Relaxed structures from a DFT study of atomic Cl adsorbed on Ir(111)

They can include metastable forms and reference structures, such as a clean host or a free molecule. Learned potentials proposed many of the starting structures, and made any amorphous part.

A slab (ClIr96), relaxed in rev-vdW-DF2 with the first 64 atoms held:
97
Lattice="10.9144 0 0 -5.4572 9.4522 0 0 0 27.5" pbc="T T F"
Ir 1.364 0.788 6
Ir 4.093 0.788 6
Ir 6.822 0.788 6
Ir 9.55 0.788 6
Ir 0 3.151 6
Ir 2.729 3.151 6
Ir 5.457 3.151 6
Ir 8.186 3.151 6
Ir -1.364 5.514 6
Ir 1.364 5.514 6
Ir 4.093 5.514 6
Ir 6.822 5.514 6
Ir -2.729 7.877 6
Ir 0 7.877 6
Ir 2.729 7.877 6
Ir 5.457 7.877 6
Ir 0 0 8.228
Ir 2.729 0 8.228
Ir 5.457 0 8.228
Ir 8.186 0 8.228
Ir -1.364 2.363 8.228
Ir 1.364 2.363 8.228
Ir 4.093 2.363 8.228
Ir 6.822 2.363 8.228
Ir -2.729 4.726 8.228
Ir 0 4.726 8.228
Ir 2.729 4.726 8.228
Ir 5.457 4.726 8.228
Ir -4.093 7.089 8.228
Ir -1.364 7.089 8.228
Ir 1.364 7.089 8.228
Ir 4.093 7.089 8.228
Ir 0 1.575 10.456
Ir 2.729 1.575 10.456
Ir 5.457 1.575 10.456
Ir 8.186 1.575 10.456
Ir -1.364 3.938 10.456
Ir 1.364 3.938 10.456
Ir 4.093 3.938 10.456
Ir 6.822 3.938 10.456
Ir -2.729 6.301 10.456
Ir 0 6.301 10.456
Ir 2.729 6.301 10.456
Ir 5.457 6.301 10.456
Ir -4.093 8.665 10.456
Ir -1.364 8.665 10.456
Ir 1.364 8.665 10.456
Ir 4.093 8.665 10.456
Ir 1.364 0.788 12.684
Ir 4.093 0.788 12.684
Ir 6.822 0.788 12.684
Ir 9.55 0.788 12.684
Ir 0 3.151 12.684
Ir 2.729 3.151 12.684
Ir 5.457 3.151 12.684
Ir 8.186 3.151 12.684
Ir -1.364 5.514 12.684
Ir 1.364 5.514 12.684
Ir 4.093 5.514 12.684
Ir 6.822 5.514 12.684
Ir -2.729 7.877 12.684
Ir 0 7.877 12.684
Ir 2.729 7.877 12.684
Ir 5.457 7.877 12.684
Ir 8.192 0.021 14.935
Ir -1.361 2.361 14.901
Ir 1.369 2.36 14.898
Ir 4.096 2.36 14.896
Ir 6.829 2.361 14.902
Ir -2.723 4.721 14.902
Ir -0.015 4.71 14.935
Ir 2.734 4.726 14.893
Ir 5.484 4.711 14.936
Ir -4.088 7.088 14.895
Ir -1.361 7.086 14.898
Ir 1.369 7.087 14.89
Ir 4.096 7.085 14.894
Ir -2.724 9.449 14.897
Ir -5.452 9.45 14.898
Ir 0.004 9.451 14.898
Ir 0.047 1.548 17.075
Ir 8.2 1.514 17.106
Ir 2.742 1.57 17.084
Ir 5.437 1.551 17.076
Ir 1.396 3.932 17.082
Ir 4.087 3.931 17.082
Ir -1.304 3.957 17.106
Ir 6.784 3.96 17.108
Ir -2.717 6.331 17.076
Ir 0.019 6.308 17.081
Ir 2.737 6.297 17.078
Ir 5.461 6.311 17.082
Ir 1.369 8.645 17.081
Ir 4.114 8.64 17.082
Ir -4.082 8.656 17.084
Ir -1.349 8.656 17.083
Cl 8.196 3.144 18.993

A slab (ClIr96), relaxed in rev-vdW-DF2 with the first 64 atoms held:
97
Lattice="10.9144 0 0 -5.4572 9.4522 0 0 0 27.5" pbc="T T F"
Ir 1.364 0.788 6
Ir 4.093 0.788 6
Ir 6.822 0.788 6
Ir 9.55 0.788 6
Ir 0 3.151 6
Ir 2.729 3.151 6
Ir 5.457 3.151 6
Ir 8.186 3.151 6
Ir -1.364 5.514 6
Ir 1.364 5.514 6
Ir 4.093 5.514 6
Ir 6.822 5.514 6
Ir -2.729 7.877 6
Ir 0 7.877 6
Ir 2.729 7.877 6
Ir 5.457 7.877 6
Ir 0 0 8.228
Ir 2.729 0 8.228
Ir 5.457 0 8.228
Ir 8.186 0 8.228
Ir -1.364 2.363 8.228
Ir 1.364 2.363 8.228
Ir 4.093 2.363 8.228
Ir 6.822 2.363 8.228
Ir -2.729 4.726 8.228
Ir 0 4.726 8.228
Ir 2.729 4.726 8.228
Ir 5.457 4.726 8.228
Ir -4.093 7.089 8.228
Ir -1.364 7.089 8.228
Ir 1.364 7.089 8.228
Ir 4.093 7.089 8.228
Ir 0 1.575 10.456
Ir 2.729 1.575 10.456
Ir 5.457 1.575 10.456
Ir 8.186 1.575 10.456
Ir -1.364 3.938 10.456
Ir 1.364 3.938 10.456
Ir 4.093 3.938 10.456
Ir 6.822 3.938 10.456
Ir -2.729 6.301 10.456
Ir 0 6.301 10.456
Ir 2.729 6.301 10.456
Ir 5.457 6.301 10.456
Ir -4.093 8.665 10.456
Ir -1.364 8.665 10.456
Ir 1.364 8.665 10.456
Ir 4.093 8.665 10.456
Ir 1.364 0.788 12.684
Ir 4.093 0.788 12.684
Ir 6.822 0.788 12.684
Ir 9.55 0.788 12.684
Ir 0 3.151 12.684
Ir 2.729 3.151 12.684
Ir 5.457 3.151 12.684
Ir 8.186 3.151 12.684
Ir -1.364 5.514 12.684
Ir 1.364 5.514 12.684
Ir 4.093 5.514 12.684
Ir 6.822 5.514 12.684
Ir -2.729 7.877 12.684
Ir 0 7.877 12.684
Ir 2.729 7.877 12.684
Ir 5.457 7.877 12.684
Ir -1.36 2.36 14.899
Ir 1.372 2.364 14.897
Ir 4.096 2.364 14.899
Ir 6.827 2.361 14.899
Ir -2.724 4.722 14.899
Ir 0.009 4.724 14.898
Ir 2.735 4.738 14.926
Ir 5.459 4.725 14.899
Ir -4.092 7.086 14.899
Ir -1.356 7.087 14.9
Ir 1.382 7.079 14.929
Ir 4.086 7.078 14.926
Ir -2.724 9.45 14.895
Ir 0.007 9.446 14.9
Ir 2.734 9.446 14.898
Ir 5.46 9.445 14.897
Ir 0.013 1.568 17.085
Ir 2.74 1.566 17.081
Ir 5.472 1.566 17.083
Ir 8.2 1.57 17.083
Ir -1.353 3.929 17.083
Ir 1.362 3.911 17.076
Ir 4.12 3.905 17.077
Ir 6.836 3.93 17.083
Ir -2.714 6.293 17.083
Ir -0.015 6.292 17.078
Ir 5.5 6.294 17.077
Ir -4.079 8.659 17.081
Ir -1.356 8.66 17.081
Ir 1.365 8.683 17.078
Ir 4.115 8.681 17.076
Ir 2.741 6.295 17.151
Cl 2.796 6.254 19.461

A slab (ClIr96), relaxed in rev-vdW-DF2 with the first 64 atoms held:
97
Lattice="10.9144 0 0 -5.4572 9.4522 0 0 0 27.5" pbc="T T F"
Ir 1.364 0.788 6
Ir 4.093 0.788 6
Ir 6.822 0.788 6
Ir 9.55 0.788 6
Ir 0 3.151 6
Ir 2.729 3.151 6
Ir 5.457 3.151 6
Ir 8.186 3.151 6
Ir -1.364 5.514 6
Ir 1.364 5.514 6
Ir 4.093 5.514 6
Ir 6.822 5.514 6
Ir -2.729 7.877 6
Ir 0 7.877 6
Ir 2.729 7.877 6
Ir 5.457 7.877 6
Ir 0 0 8.228
Ir 2.729 0 8.228
Ir 5.457 0 8.228
Ir 8.186 0 8.228
Ir -1.364 2.363 8.228
Ir 1.364 2.363 8.228
Ir 4.093 2.363 8.228
Ir 6.822 2.363 8.228
Ir -2.729 4.726 8.228
Ir 0 4.726 8.228
Ir 2.729 4.726 8.228
Ir 5.457 4.726 8.228
Ir -4.093 7.089 8.228
Ir -1.364 7.089 8.228
Ir 1.364 7.089 8.228
Ir 4.093 7.089 8.228
Ir 0 1.575 10.456
Ir 2.729 1.575 10.456
Ir 5.457 1.575 10.456
Ir 8.186 1.575 10.456
Ir -1.364 3.938 10.456
Ir 1.364 3.938 10.456
Ir 4.093 3.938 10.456
Ir 6.822 3.938 10.456
Ir -2.729 6.301 10.456
Ir 0 6.301 10.456
Ir 2.729 6.301 10.456
Ir 5.457 6.301 10.456
Ir -4.093 8.665 10.456
Ir -1.364 8.665 10.456
Ir 1.364 8.665 10.456
Ir 4.093 8.665 10.456
Ir 1.364 0.788 12.684
Ir 4.093 0.788 12.684
Ir 6.822 0.788 12.684
Ir 9.55 0.788 12.684
Ir 0 3.151 12.684
Ir 2.729 3.151 12.684
Ir 5.457 3.151 12.684
Ir 8.186 3.151 12.684
Ir -1.364 5.514 12.684
Ir 1.364 5.514 12.684
Ir 4.093 5.514 12.684
Ir 6.822 5.514 12.684
Ir -2.729 7.877 12.684
Ir 0 7.877 12.684
Ir 2.729 7.877 12.684
Ir 5.457 7.877 12.684
Ir 1.373 2.358 14.892
Ir 4.107 2.357 14.916
Ir 6.816 2.355 14.918
Ir 9.55 2.358 14.89
Ir -2.726 4.725 14.896
Ir 0.004 4.728 14.89
Ir 2.733 4.726 14.9
Ir 5.462 4.724 14.899
Ir -4.089 7.086 14.899
Ir -1.36 7.098 14.918
Ir 1.371 7.099 14.914
Ir 4.098 7.086 14.899
Ir -5.455 9.449 14.9
Ir -2.716 9.443 14.916
Ir 2.723 9.441 14.914
Ir 0.002 9.451 14.884
Ir 0.01 1.572 17.078
Ir 2.709 1.587 17.074
Ir 5.467 1.594 17.113
Ir 8.228 1.584 17.071
Ir -1.352 3.931 17.078
Ir 1.372 3.931 17.078
Ir 4.099 3.948 17.083
Ir 6.839 3.944 17.081
Ir -2.725 6.283 17.081
Ir 0.014 6.261 17.072
Ir 2.75 6.282 17.084
Ir 5.472 6.293 17.085
Ir -1.376 8.646 17.113
Ir 1.401 8.643 17.116
Ir -4.098 8.655 17.083
Ir 4.12 8.656 17.084
Cl 0.006 9.45 19.046

A slab (ClIr96), relaxed in rev-vdW-DF2 with the first 64 atoms held:
97
Lattice="10.9144 0 0 -5.4572 9.4522 0 0 0 27.5" pbc="T T F"
Ir 1.364 0.788 6
Ir 4.093 0.788 6
Ir 6.822 0.788 6
Ir 9.55 0.788 6
Ir 0 3.151 6
Ir 2.729 3.151 6
Ir 5.457 3.151 6
Ir 8.186 3.151 6
Ir -1.364 5.514 6
Ir 1.364 5.514 6
Ir 4.093 5.514 6
Ir 6.822 5.514 6
Ir -2.729 7.877 6
Ir 0 7.877 6
Ir 2.729 7.877 6
Ir 5.457 7.877 6
Ir 0 0 8.228
Ir 2.729 0 8.228
Ir 5.457 0 8.228
Ir 8.186 0 8.228
Ir -1.364 2.363 8.228
Ir 1.364 2.363 8.228
Ir 4.093 2.363 8.228
Ir 6.822 2.363 8.228
Ir -2.729 4.726 8.228
Ir 0 4.726 8.228
Ir 2.729 4.726 8.228
Ir 5.457 4.726 8.228
Ir -4.093 7.089 8.228
Ir -1.364 7.089 8.228
Ir 1.364 7.089 8.228
Ir 4.093 7.089 8.228
Ir 0 1.575 10.456
Ir 2.729 1.575 10.456
Ir 5.457 1.575 10.456
Ir 8.186 1.575 10.456
Ir -1.364 3.938 10.456
Ir 1.364 3.938 10.456
Ir 4.093 3.938 10.456
Ir 6.822 3.938 10.456
Ir -2.729 6.301 10.456
Ir 0 6.301 10.456
Ir 2.729 6.301 10.456
Ir 5.457 6.301 10.456
Ir -4.093 8.665 10.456
Ir -1.364 8.665 10.456
Ir 1.364 8.665 10.456
Ir 4.093 8.665 10.456
Ir 1.364 0.788 12.684
Ir 4.093 0.788 12.684
Ir 6.822 0.788 12.684
Ir 9.55 0.788 12.684
Ir 0 3.151 12.684
Ir 2.729 3.151 12.684
Ir 5.457 3.151 12.684
Ir 8.186 3.151 12.684
Ir -1.364 5.514 12.684
Ir 1.364 5.514 12.684
Ir 4.093 5.514 12.684
Ir 6.822 5.514 12.684
Ir -2.729 7.877 12.684
Ir 0 7.877 12.684
Ir 2.729 7.877 12.684
Ir 5.457 7.877 12.684
Ir 2.733 -0.001 14.895
Ir -1.362 2.36 14.899
Ir 1.368 2.361 14.891
Ir 4.096 2.359 14.895
Ir 6.826 2.362 14.896
Ir -2.724 4.723 14.898
Ir 0.004 4.725 14.899
Ir 2.735 4.747 14.935
Ir 5.462 4.724 14.899
Ir -4.089 7.086 14.899
Ir -1.362 7.086 14.896
Ir 1.371 7.087 14.902
Ir 4.095 7.088 14.901
Ir 0.026 9.437 14.936
Ir 2.734 9.447 14.902
Ir 5.442 9.436 14.935
Ir 0.019 1.581 17.082
Ir 2.736 1.571 17.079
Ir 5.46 1.585 17.083
Ir 8.197 1.606 17.076
Ir -1.35 3.93 17.085
Ir 1.368 3.919 17.082
Ir 4.114 3.914 17.083
Ir 6.833 3.93 17.086
Ir 2.742 6.24 17.107
Ir -2.716 6.296 17.086
Ir -0.021 6.277 17.077
Ir 5.504 6.274 17.076
Ir -4.062 8.659 17.083
Ir -1.371 8.657 17.083
Ir 1.326 8.687 17.11
Ir 4.152 8.683 17.107
Cl 2.736 7.872 18.993
